Relaxed crystal structures

PbTeSe3 (Pnma), relaxed in r2SCAN+rVV10:
{"group": "Pnma", "cell": {"a": 13.425, "b": 7.188, "c": 6.194}, "sites": [["Pb", "4c", 0.3489, 0.25, 0.4336], ["Te", "4c", 0.0542, 0.25, 0.6696], ["Se", "4c", 0.0808, 0.25, 0.0701], ["Se", "8d", 0.1638, 0.983, 0.5477]]}
